Relaxed structures from a DFT study of these cases:
- NH3 adsorbed on a full inhibitor layer of acetylacetone (enol) (bound by Hacac → C5H7O2* + ½ H2; 2.7 per nm²) on bare Cu(111)
- the reaction C5H7O2* + NH3 → Hacac + NH2* at a full inhibitor layer of acetylacetone (enol) (bound by Hacac → C5H7O2* + ½ H2; 2.7 per nm²) on bare Cu(111)

They can include metastable forms and reference structures, such as a clean host or a free molecule. Learned potentials proposed many of the starting structures, and made any amorphous part.

A slab (C20Cu108H31NO8), relaxed in r2SCAN+rVV10 with the first 54 atoms held:
168
Lattice="13.0813 0 0 -6.5407 11.3288 0 0 0 27.5" pbc="T T F"
Cu 2.907 0 6
Cu 7.267 0 6
Cu 11.628 0 6
Cu 0.727 1.259 6
Cu 5.087 1.259 6
Cu 9.448 1.259 6
Cu -1.454 2.518 6
Cu 2.907 2.518 6
Cu 7.267 2.518 6
Cu 0.727 3.776 6
Cu 5.087 3.776 6
Cu 9.448 3.776 6
Cu -1.454 5.035 6
Cu 2.907 5.035 6
Cu 7.267 5.035 6
Cu -3.634 6.294 6
Cu 0.727 6.294 6
Cu 5.087 6.294 6
Cu -1.454 7.553 6
Cu 2.907 7.553 6
Cu 7.267 7.553 6
Cu -3.634 8.811 6
Cu 0.727 8.811 6
Cu 5.087 8.811 6
Cu -5.814 10.07 6
Cu -1.453 10.07 6
Cu 2.907 10.07 6
Cu 1.454 0 8.055
Cu 5.814 0 8.055
Cu 10.174 0 8.055
Cu -0.727 1.259 8.055
Cu 3.634 1.259 8.055
Cu 7.994 1.259 8.055
Cu 1.454 2.518 8.055
Cu 5.814 2.518 8.055
Cu 10.174 2.518 8.055
Cu -0.727 3.776 8.055
Cu 3.634 3.776 8.055
Cu 7.994 3.776 8.055
Cu -2.907 5.035 8.055
Cu 1.454 5.035 8.055
Cu 5.814 5.035 8.055
Cu -0.727 6.294 8.055
Cu 3.634 6.294 8.055
Cu 7.994 6.294 8.055
Cu -2.907 7.553 8.055
Cu 1.454 7.553 8.055
Cu 5.814 7.553 8.055
Cu -5.087 8.811 8.055
Cu -0.727 8.811 8.055
Cu 3.634 8.811 8.055
Cu -2.907 10.07 8.055
Cu 1.454 10.07 8.055
Cu 5.814 10.07 8.055
Cu 8.721 0.001 10.108
Cu 2.169 1.256 10.065
Cu 6.546 1.253 10.102
Cu 10.886 1.257 10.115
Cu -0.024 2.508 10.097
Cu 4.363 2.5 10.065
Cu 8.718 2.501 10.121
Cu 2.174 3.772 10.111
Cu 6.544 3.761 10.089
Cu 0.001 5.032 10.143
Cu 4.336 5.02 10.101
Cu 8.715 5.027 10.107
Cu -2.198 6.257 10.122
Cu 2.178 6.27 10.12
Cu 6.549 6.289 10.118
Cu 0.002 7.53 10.091
Cu 4.354 7.536 10.065
Cu -2.207 8.813 10.124
Cu 2.152 8.796 10.088
Cu 6.535 8.788 10.087
Cu -4.364 10.041 10.095
Cu -0.029 10.042 10.126
Cu 4.34 10.05 10.065
Cu -2.177 11.305 10.091
Cu 6.531 11.317 10.071
Cu -2.17 3.766 10.153
Cu 8.719 7.542 10.166
Cu -1.466 7.553 12.037
Cu 2.891 0.027 12.064
Cu 0.742 1.192 12.086
Cu 5.076 1.251 12.111
Cu 2.94 2.472 12.093
Cu 0.781 3.713 12.106
Cu 5.048 3.748 12.088
Cu 9.47 3.766 12.098
Cu 7.19 5.049 12.119
Cu 5.056 6.28 12.109
Cu 2.95 7.566 12.081
Cu 5.048 8.793 12.107
Cu 2.895 10.033 12.12
Cu 7.234 10.078 12.081
Cu 5.085 11.238 12.066
Cu 0.716 11.299 12.133
Cu 9.428 1.173 12.204
Cu 7.216 2.44 12.154
Cu 11.614 2.436 12.181
Cu -1.408 5.034 12.212
Cu 2.92 5.004 12.233
Cu 0.777 6.315 12.162
Cu 9.428 6.266 12.185
Cu 7.174 7.532 12.193
Cu -3.623 8.829 12.209
Cu 0.725 8.821 12.156
Cu -1.452 10.1 12.23
O 7.933 3.706 13.63
O -0.043 2.651 13.791
O 8.051 8.54 13.807
O 0.443 7.465 13.946
O 10.382 1.793 13.999
O -2.475 9.635 14.031
N -1.121 5.107 14.242
O 2.178 5.224 14.162
O 9.399 6.078 14.191
H -0.135 5.033 14.48
H -1.478 5.992 14.582
H -1.633 4.347 14.677
H 4.406 0.881 14.764
H 4.815 5.571 14.777
H 5.721 9.346 14.847
H 2.167 1.83 14.948
C 0.073 2.086 14.938
H 5.77 2.844 14.912
C 7.661 3.777 14.896
C -5.247 9.186 14.892
H 0.675 9.904 14.887
H 3.253 10.649 14.883
C 10.842 1.149 14.999
C 2.749 5.952 15.038
C 1.105 7.831 14.982
C -3.021 10.311 14.965
H 7.106 1.736 15.086
C 6.742 2.717 15.406
C 9 5.837 15.353
C 4.321 0.11 15.544
C 12.133 1.336 15.527
C 2.217 7.165 15.507
C 6.496 8.968 15.527
C -4.32 10.071 15.45
C 9.939 0.124 15.617
C 1.399 2.25 15.607
C 4.065 5.47 15.576
H 6.32 7.893 15.628
C 0.628 9.096 15.629
H 1.624 3.316 15.694
C 8.143 4.771 15.729
H 8.955 0.559 15.804
H 4.002 4.405 15.811
H -1.203 11.111 15.763
H -0.427 8.977 15.889
H -3.07 7.597 16.031
H 2.729 7.645 16.331
H -4.637 10.633 16.319
H 3.865 0.547 16.431
H 12.371 0.822 16.45
H 4.402 6.031 16.447
H 6.612 2.746 16.487
C -3.555 6.722 16.46
H 1.203 9.368 16.513
H 6.403 9.459 16.495
H 3.803 11.03 16.536
H 1.443 1.771 16.584
H 7.867 4.712 16.774
H -2.831 6.163 17.061
H 8.728 7.039 17.133

A slab (C20Cu108H31NO8), relaxed in r2SCAN+rVV10 with the first 54 atoms held:
168
Lattice="13.0813 0 0 -6.5407 11.3288 0 0 0 27.5" pbc="T T F"
Cu 2.907 0 6
Cu 7.267 0 6
Cu 11.628 0 6
Cu 0.727 1.259 6
Cu 5.087 1.259 6
Cu 9.448 1.259 6
Cu -1.454 2.518 6
Cu 2.907 2.518 6
Cu 7.267 2.518 6
Cu 0.727 3.776 6
Cu 5.087 3.776 6
Cu 9.448 3.776 6
Cu -1.454 5.035 6
Cu 2.907 5.035 6
Cu 7.267 5.035 6
Cu -3.634 6.294 6
Cu 0.727 6.294 6
Cu 5.087 6.294 6
Cu -1.454 7.553 6
Cu 2.907 7.553 6
Cu 7.267 7.553 6
Cu -3.634 8.811 6
Cu 0.727 8.811 6
Cu 5.087 8.811 6
Cu -5.814 10.07 6
Cu -1.453 10.07 6
Cu 2.907 10.07 6
Cu 1.454 0 8.055
Cu 5.814 0 8.055
Cu 10.174 0 8.055
Cu -0.727 1.259 8.055
Cu 3.634 1.259 8.055
Cu 7.994 1.259 8.055
Cu 1.454 2.518 8.055
Cu 5.814 2.518 8.055
Cu 10.174 2.518 8.055
Cu -0.727 3.776 8.055
Cu 3.634 3.776 8.055
Cu 7.994 3.776 8.055
Cu -2.907 5.035 8.055
Cu 1.454 5.035 8.055
Cu 5.814 5.035 8.055
Cu -0.727 6.294 8.055
Cu 3.634 6.294 8.055
Cu 7.994 6.294 8.055
Cu -2.907 7.553 8.055
Cu 1.454 7.553 8.055
Cu 5.814 7.553 8.055
Cu -5.087 8.811 8.055
Cu -0.727 8.811 8.055
Cu 3.634 8.811 8.055
Cu -2.907 10.07 8.055
Cu 1.454 10.07 8.055
Cu 5.814 10.07 8.055
Cu 8.698 -0.001 10.141
Cu 6.543 1.238 10.114
Cu 2.174 1.257 10.061
Cu 10.886 1.256 10.141
Cu -0.028 2.504 10.093
Cu 4.352 2.505 10.062
Cu 2.181 3.777 10.095
Cu 6.535 3.752 10.08
Cu 10.888 3.756 10.142
Cu -0.011 5.029 10.112
Cu 4.348 5.03 10.089
Cu 8.713 4.999 10.093
Cu -2.188 6.276 10.067
Cu 2.186 6.283 10.101
Cu 6.552 6.29 10.101
Cu 0.016 7.546 10.105
Cu 4.344 7.546 10.087
Cu 8.716 7.542 10.115
Cu -2.202 8.812 10.117
Cu 2.152 8.792 10.121
Cu 6.541 8.79 10.094
Cu -4.364 10.048 10.095
Cu 4.352 10.064 10.07
Cu -2.178 11.301 10.098
Cu 6.531 11.32 10.064
Cu 8.719 2.489 10.159
Cu -0.015 10.046 10.185
Cu -1.443 7.552 12.044
Cu 2.859 0.025 12.083
Cu 0.738 1.225 12.084
Cu 5.015 1.276 12.079
Cu 2.887 2.497 12.124
Cu 7.184 2.488 12.141
Cu 0.747 3.738 12.091
Cu 5.041 3.754 12.096
Cu 7.204 5.041 12.095
Cu -1.387 5.054 12.14
Cu 0.716 6.268 12.132
Cu 5.097 6.28 12.1
Cu 9.429 6.289 12.056
Cu 2.965 7.563 12.142
Cu 5.094 8.796 12.118
Cu 2.933 10.027 12.083
Cu 7.244 10.082 12.085
Cu 5.124 11.268 12.102
Cu 9.504 1.188 12.244
Cu -1.419 2.488 12.205
Cu 9.439 3.713 12.164
Cu 2.935 4.98 12.159
Cu 7.226 7.536 12.197
Cu -3.657 8.812 12.176
Cu 0.737 8.768 12.245
Cu -1.534 10.081 12.224
Cu 0.682 11.323 12.207
O -2.888 5.15 13.616
O 2.229 6.214 13.691
O 7.971 3.571 13.77
O -4.558 8.045 13.898
N 7.087 0.082 14.217
O -1.129 2.911 14.153
O -2.272 9.767 14.18
O 9.705 1.111 14.302
O 0.653 8.537 14.332
H 7.994 0.458 14.516
H 6.33 0.668 14.542
H 0.405 10.451 14.535
H 3.182 9.816 14.703
H 4.079 1.007 14.827
H 1.444 2.298 14.834
C -3.063 5.319 14.881
H 6.053 8.472 14.88
C 10.539 0.441 15.003
C -0.654 2.085 14.99
C 8.008 3.871 15.011
C 2.392 6.187 14.972
C -4.921 8.667 14.961
H 3.166 4.207 15.079
H 4.377 5.47 15.055
H -2.107 7.188 15.063
C -3.022 10.302 15.052
C 11.828 0.863 15.347
H 6.017 3.191 15.326
H -1.068 5.804 15.387
C 3.398 5.202 15.473
C 0.832 8.074 15.489
C -4.234 9.749 15.514
C 3.517 10.444 15.539
C 3.968 0.284 15.647
C 0.671 2.449 15.602
C 8.965 4.727 15.575
C -2.072 6.206 15.552
H 6.876 7.119 15.644
C 6.869 8.21 15.568
C 1.69 7.006 15.842
C 6.959 3.245 15.88
H 0.675 3.511 15.854
H 12.393 0.215 16.004
H 4.945 0.16 16.124
H 7.266 2.222 16.121
H 4.284 9.907 16.095
H 2.654 10.604 16.192
H -0.952 8.906 16.306
H 3.264 0.683 16.375
H -4.709 10.245 16.351
H 0.919 1.849 16.477
H 6.679 8.655 16.545
H 8.896 4.92 16.637
H 3.459 5.174 16.561
H -2.258 6.32 16.619
C 0.086 8.765 16.609
H 6.815 3.786 16.815
H 0.512 9.76 16.773
H 1.827 6.825 16.901
H 0.13 8.214 17.547

A slab (C20Cu108H28O8), relaxed in r2SCAN+rVV10 with the first 54 atoms held:
164
Lattice="13.0813 0 0 -6.5407 11.3288 0 0 0 27.5" pbc="T T F"
Cu 2.907 0 6
Cu 7.267 0 6
Cu 11.628 0 6
Cu 0.727 1.259 6
Cu 5.087 1.259 6
Cu 9.448 1.259 6
Cu -1.454 2.518 6
Cu 2.907 2.518 6
Cu 7.267 2.518 6
Cu 0.727 3.776 6
Cu 5.087 3.776 6
Cu 9.448 3.776 6
Cu -1.454 5.035 6
Cu 2.907 5.035 6
Cu 7.267 5.035 6
Cu -3.634 6.294 6
Cu 0.727 6.294 6
Cu 5.087 6.294 6
Cu -1.454 7.553 6
Cu 2.907 7.553 6
Cu 7.267 7.553 6
Cu -3.634 8.811 6
Cu 0.727 8.811 6
Cu 5.087 8.811 6
Cu -5.814 10.07 6
Cu -1.453 10.07 6
Cu 2.907 10.07 6
Cu 1.454 0 8.055
Cu 5.814 0 8.055
Cu 10.174 0 8.055
Cu -0.727 1.259 8.055
Cu 3.634 1.259 8.055
Cu 7.994 1.259 8.055
Cu 1.454 2.518 8.055
Cu 5.814 2.518 8.055
Cu 10.174 2.518 8.055
Cu -0.727 3.776 8.055
Cu 3.634 3.776 8.055
Cu 7.994 3.776 8.055
Cu -2.907 5.035 8.055
Cu 1.454 5.035 8.055
Cu 5.814 5.035 8.055
Cu -0.727 6.294 8.055
Cu 3.634 6.294 8.055
Cu 7.994 6.294 8.055
Cu -2.907 7.553 8.055
Cu 1.454 7.553 8.055
Cu 5.814 7.553 8.055
Cu -5.087 8.811 8.055
Cu -0.727 8.811 8.055
Cu 3.634 8.811 8.055
Cu -2.907 10.07 8.055
Cu 1.454 10.07 8.055
Cu 5.814 10.07 8.055
Cu 8.72 0 10.108
Cu 2.173 1.254 10.06
Cu 6.54 1.252 10.105
Cu 10.89 1.256 10.124
Cu -0.021 2.511 10.113
Cu 4.355 2.501 10.071
Cu 8.713 2.5 10.135
Cu 2.162 3.769 10.13
Cu 6.538 3.756 10.092
Cu 10.898 3.756 10.127
Cu 4.337 5.022 10.1
Cu 8.711 5.013 10.088
Cu -2.186 6.278 10.069
Cu 2.176 6.272 10.124
Cu 6.553 6.286 10.116
Cu 0.016 7.527 10.107
Cu 4.357 7.538 10.067
Cu 8.713 7.55 10.131
Cu -2.203 8.816 10.121
Cu 2.153 8.798 10.091
Cu 6.537 8.785 10.1
Cu -4.365 10.044 10.1
Cu -0.03 10.037 10.133
Cu 4.346 10.051 10.071
Cu -2.18 11.306 10.098
Cu 6.528 11.317 10.058
Cu 0.012 5.031 10.158
Cu -1.459 7.552 12.036
Cu 2.874 0.015 12.078
Cu 0.743 1.188 12.074
Cu 5.058 1.25 12.117
Cu 2.912 2.468 12.108
Cu 5.047 3.744 12.093
Cu 9.441 3.739 12.11
Cu 7.2 5.048 12.116
Cu -1.408 5.069 12.116
Cu 5.079 6.286 12.107
Cu 9.429 6.298 12.071
Cu 2.961 7.569 12.072
Cu 5.077 8.791 12.128
Cu 2.911 10.031 12.116
Cu 7.237 10.071 12.088
Cu 5.103 11.246 12.077
Cu 0.71 11.299 12.132
Cu 9.418 1.161 12.199
Cu 7.192 2.432 12.175
Cu 11.633 2.444 12.185
Cu 0.745 3.711 12.185
Cu 2.943 4.994 12.197
Cu 0.765 6.3 12.232
Cu 7.217 7.541 12.218
Cu -3.647 8.819 12.204
Cu 0.738 8.825 12.171
Cu -1.463 10.103 12.23
O -2.857 5.109 13.641
O 7.905 3.699 13.672
O 10.333 1.836 13.916
O -0.339 3.21 13.905
O 0.414 7.657 13.921
O 8.401 7.99 13.928
O 2.148 5.478 13.996
O -2.382 9.554 14.013
H 4.053 0.848 14.713
H 4.716 5.665 14.798
H 2.004 2.509 14.862
C 8.036 3.755 14.95
C 10.08 5.156 14.919
H 5.981 8.61 14.93
H 3.489 10.637 14.857
C 10.821 1.269 14.954
C -0.109 2.525 14.963
C 2.656 6.089 14.991
C 1.024 7.964 15.005
C -4.984 8.647 14.986
H 0.579 10.033 14.967
C -2.988 10.141 14.972
H -2.002 6.974 15.282
H 7.084 1.921 15.388
H -0.98 5.555 15.417
C 4.156 0.082 15.496
C 12.061 1.611 15.508
H 6.033 3.313 15.488
C 2.093 7.245 15.55
C -4.196 9.674 15.518
C 10.016 0.158 15.555
H 8.973 0.466 15.646
C 1.227 2.721 15.608
C 9.034 4.503 15.579
C 3.928 5.527 15.553
C 6.782 8.305 15.617
C 7.041 2.96 15.731
H 3.818 4.45 15.696
C -1.974 5.945 15.658
H 6.708 7.22 15.724
C 0.547 9.208 15.69
H -1.314 11.283 15.66
H 1.343 3.772 15.883
H -0.502 9.077 15.966
H 3.673 0.435 16.406
H 12.369 1.079 16.399
H 2.559 7.648 16.44
H -4.59 10.203 16.376
H 1.369 2.088 16.482
H 4.231 6.007 16.482
H 3.859 11.162 16.522
H 6.636 8.791 16.581
H 1.134 9.459 16.572
H 9.029 4.537 16.661
H -2.132 5.939 16.734
H 7.204 3.008 16.806

A slab (C15Cu108H23NO6), relaxed in r2SCAN+rVV10 with the first 54 atoms held:
153
Lattice="13.0813 0 0 -6.5407 11.3288 0 0 0 27.5" pbc="T T F"
Cu 2.907 0 6
Cu 7.267 0 6
Cu 11.628 0 6
Cu 0.727 1.259 6
Cu 5.087 1.259 6
Cu 9.448 1.259 6
Cu -1.454 2.518 6
Cu 2.907 2.518 6
Cu 7.267 2.518 6
Cu 0.727 3.776 6
Cu 5.087 3.776 6
Cu 9.448 3.776 6
Cu -1.454 5.035 6
Cu 2.907 5.035 6
Cu 7.267 5.035 6
Cu -3.634 6.294 6
Cu 0.727 6.294 6
Cu 5.087 6.294 6
Cu -1.454 7.553 6
Cu 2.907 7.553 6
Cu 7.267 7.553 6
Cu -3.634 8.811 6
Cu 0.727 8.811 6
Cu 5.087 8.811 6
Cu -5.814 10.07 6
Cu -1.453 10.07 6
Cu 2.907 10.07 6
Cu 1.454 0 8.055
Cu 5.814 0 8.055
Cu 10.174 0 8.055
Cu -0.727 1.259 8.055
Cu 3.634 1.259 8.055
Cu 7.994 1.259 8.055
Cu 1.454 2.518 8.055
Cu 5.814 2.518 8.055
Cu 10.174 2.518 8.055
Cu -0.727 3.776 8.055
Cu 3.634 3.776 8.055
Cu 7.994 3.776 8.055
Cu -2.907 5.035 8.055
Cu 1.454 5.035 8.055
Cu 5.814 5.035 8.055
Cu -0.727 6.294 8.055
Cu 3.634 6.294 8.055
Cu 7.994 6.294 8.055
Cu -2.907 7.553 8.055
Cu 1.454 7.553 8.055
Cu 5.814 7.553 8.055
Cu -5.087 8.811 8.055
Cu -0.727 8.811 8.055
Cu 3.634 8.811 8.055
Cu -2.907 10.07 8.055
Cu 1.454 10.07 8.055
Cu 5.814 10.07 8.055
Cu 2.174 1.236 10.096
Cu 6.542 1.253 10.102
Cu 10.909 1.276 10.125
Cu -0.026 2.503 10.081
Cu 4.356 2.501 10.073
Cu 8.706 2.504 10.087
Cu 2.178 3.773 10.085
Cu 6.538 3.762 10.096
Cu 10.893 3.764 10.117
Cu -0.014 5.04 10.118
Cu 4.33 5.021 10.103
Cu 8.716 5.039 10.117
Cu 2.162 6.275 10.132
Cu 6.54 6.285 10.112
Cu -0.005 7.525 10.123
Cu 4.356 7.538 10.07
Cu -2.19 8.783 10.144
Cu 2.177 8.798 10.073
Cu 6.536 8.798 10.091
Cu -4.365 10.048 10.114
Cu -0.018 10.057 10.073
Cu 4.349 10.066 10.078
Cu -2.199 11.311 10.089
Cu 2.175 11.31 10.075
Cu 6.532 11.308 10.096
Cu -2.188 6.274 10.184
Cu 8.718 7.541 10.159
Cu 0.76 3.699 12.036
Cu 2.889 0.041 12.145
Cu 0.715 1.232 12.11
Cu 9.439 1.191 12.093
Cu 5.08 1.268 12.103
Cu 2.907 2.493 12.107
Cu 9.428 3.722 12.069
Cu 5.039 3.752 12.106
Cu 7.171 5.046 12.133
Cu 5.029 6.282 12.115
Cu 2.917 7.583 12.09
Cu 5.024 8.81 12.1
Cu 0.766 8.855 12.074
Cu -1.394 10.098 12.113
Cu 2.9 10.065 12.146
Cu 7.204 10.1 12.123
Cu 0.733 11.316 12.126
Cu 5.061 11.3 12.13
Cu 7.217 2.446 12.161
Cu -1.46 4.99 12.191
Cu 2.919 5 12.215
Cu 0.74 6.293 12.201
Cu 9.423 6.26 12.216
Cu 7.155 7.501 12.153
Cu -1.435 7.58 12.204
Cu -3.599 8.81 12.179
Cu 11.619 2.439 12.281
O 8.039 3.683 13.644
N -1.353 3.77 13.727
O 7.831 8.702 13.653
O -3.105 10.34 13.847
O 1.78 5.422 13.928
O -0.406 7.12 13.941
O 9.365 6.186 14.216
H -0.507 3.826 14.287
H -2.135 3.78 14.377
H -0.168 9.728 14.728
C 8.154 3.532 14.927
H 4.224 5.955 14.889
C 0.192 7.662 14.932
C 7.718 8.882 14.923
H 7.995 1.419 14.996
C 2.118 6.084 14.973
C -3.533 10.544 15.035
H 6.477 2.268 15.195
H 5.696 8.307 15.152
H 3.522 1.247 15.266
C 9.405 5.67 15.358
H 6.854 7.014 15.414
C 7.535 2.289 15.479
C 1.368 7.143 15.496
H -1.471 8.857 15.52
C -0.385 8.937 15.462
C 3.425 5.706 15.6
C 6.667 8.076 15.606
C -4.578 9.808 15.612
C 8.812 4.437 15.744
H 3.464 4.623 15.741
H 4.768 0.136 15.803
C 3.689 0.306 15.803
H -1.855 6.348 16.197
C -2.924 6.434 16.417
H -3.184 7.492 16.355
H 1.769 7.653 16.362
H 0.034 9.223 16.426
H 3.608 6.216 16.544
H 7.632 2.211 16.56
H 6.627 8.258 16.679
H -4.803 9.979 16.656
H 3.324 0.399 16.824
H 8.878 4.178 16.792
H -3.108 6.06 17.423

A slab (C15Cu108H23NO6), relaxed in r2SCAN+rVV10 with the first 54 atoms held:
153
Lattice="13.0813 0 0 -6.5407 11.3288 0 0 0 27.5" pbc="T T F"
Cu 2.907 0 6
Cu 7.267 0 6
Cu 11.628 0 6
Cu 0.727 1.259 6
Cu 5.087 1.259 6
Cu 9.448 1.259 6
Cu -1.454 2.518 6
Cu 2.907 2.518 6
Cu 7.267 2.518 6
Cu 0.727 3.776 6
Cu 5.087 3.776 6
Cu 9.448 3.776 6
Cu -1.454 5.035 6
Cu 2.907 5.035 6
Cu 7.267 5.035 6
Cu -3.634 6.294 6
Cu 0.727 6.294 6
Cu 5.087 6.294 6
Cu -1.454 7.552 6
Cu 2.907 7.552 6
Cu 7.267 7.552 6
Cu -3.634 8.811 6
Cu 0.727 8.811 6
Cu 5.087 8.811 6
Cu -5.814 10.07 6
Cu -1.454 10.07 6
Cu 2.907 10.07 6
Cu 1.454 0 8.056
Cu 5.814 0 8.056
Cu 10.174 0 8.056
Cu -0.727 1.259 8.056
Cu 3.634 1.259 8.056
Cu 7.994 1.259 8.056
Cu 1.454 2.518 8.056
Cu 5.814 2.518 8.056
Cu 10.174 2.518 8.056
Cu -0.727 3.776 8.056
Cu 3.634 3.776 8.056
Cu 7.994 3.776 8.056
Cu -2.907 5.035 8.056
Cu 1.454 5.035 8.056
Cu 5.814 5.035 8.056
Cu -0.727 6.294 8.056
Cu 3.634 6.294 8.056
Cu 7.994 6.294 8.056
Cu -2.907 7.552 8.056
Cu 1.454 7.552 8.056
Cu 5.814 7.552 8.056
Cu -5.087 8.811 8.056
Cu -0.727 8.811 8.056
Cu 3.634 8.811 8.056
Cu -2.907 10.07 8.056
Cu 1.454 10.07 8.056
Cu 5.814 10.07 8.056
Cu 2.174 1.256 10.06
Cu 6.552 1.259 10.113
Cu 10.91 1.261 10.114
Cu -0.01 2.514 10.094
Cu 4.354 2.506 10.073
Cu 8.718 2.511 10.14
Cu 6.538 3.746 10.092
Cu 2.151 3.771 10.138
Cu 4.339 5.018 10.101
Cu 8.723 4.996 10.094
Cu -2.178 6.274 10.068
Cu 2.171 6.271 10.125
Cu 6.55 6.295 10.096
Cu 0.018 7.529 10.114
Cu 4.357 7.533 10.073
Cu 8.712 7.554 10.122
Cu -2.201 8.819 10.122
Cu 2.156 8.799 10.099
Cu 6.537 8.784 10.1
Cu -4.361 10.045 10.096
Cu -0.029 10.039 10.137
Cu 4.349 10.051 10.077
Cu -2.172 11.314 10.096
Cu 2.171 11.31 10.073
Cu 6.522 11.313 10.063
Cu 10.894 3.751 10.159
Cu 0.006 5.03 10.166
Cu 9.426 6.265 12.046
Cu -1.473 7.55 12.041
Cu 2.887 0.015 12.069
Cu 0.756 1.168 12.059
Cu 9.46 1.168 12.094
Cu 5.082 1.264 12.115
Cu 2.927 2.471 12.103
Cu 5.076 3.75 12.113
Cu 7.216 5.031 12.067
Cu -1.443 5.095 12.137
Cu 5.086 6.276 12.114
Cu 2.964 7.573 12.074
Cu 5.08 8.787 12.124
Cu 2.913 10.049 12.132
Cu 7.234 10.065 12.077
Cu 0.735 11.317 12.12
Cu 5.084 11.25 12.119
Cu 11.623 2.385 12.223
Cu 7.223 2.473 12.218
Cu 0.727 3.695 12.212
Cu 9.437 3.721 12.215
Cu 2.951 4.986 12.181
Cu 0.752 6.309 12.242
Cu 7.222 7.516 12.218
Cu -3.642 8.806 12.198
Cu 0.739 8.838 12.176
Cu -1.457 10.116 12.226
N -0.348 3.019 13.711
O -2.655 4.89 13.828
O 8.279 3.144 13.908
O 2.01 5.543 13.901
O 0.363 7.773 13.914
O 8.353 8.104 13.901
O -2.407 9.636 14.006
H 0.1 2.333 14.31
H -0.809 3.698 14.308
H 3.875 0.979 14.736
H 5.916 3.358 14.946
C 9.943 5.337 14.93
H 4.516 5.546 14.89
H -2.336 7.297 14.901
H 5.934 8.79 14.897
C 7.988 3.791 14.972
C 2.47 6.047 14.98
C 0.952 8.012 15.027
C -5.032 8.766 14.957
H 0.715 10.113 15.038
C -3.018 10.237 14.952
H 5.207 0.118 15.487
C 4.119 0.188 15.461
C 8.764 4.835 15.495
C -4.233 9.782 15.493
H 3.51 4.294 15.596
C 3.67 5.374 15.569
C -2.379 6.443 15.588
C 1.938 7.192 15.585
H 6.616 7.356 15.644
C 6.725 8.441 15.575
C 6.736 3.358 15.673
C 0.55 9.274 15.725
H -1.345 6.126 15.756
H -0.523 9.239 15.927
H 6.856 2.325 16.009
H -4.626 10.315 16.349
H 3.727 0.476 16.436
H 8.428 5.286 16.419
H 6.483 3.991 16.521
H -2.827 6.759 16.528
H 2.38 7.512 16.519
H 3.923 5.748 16.56
H 6.588 8.902 16.552
H 1.1 9.439 16.649
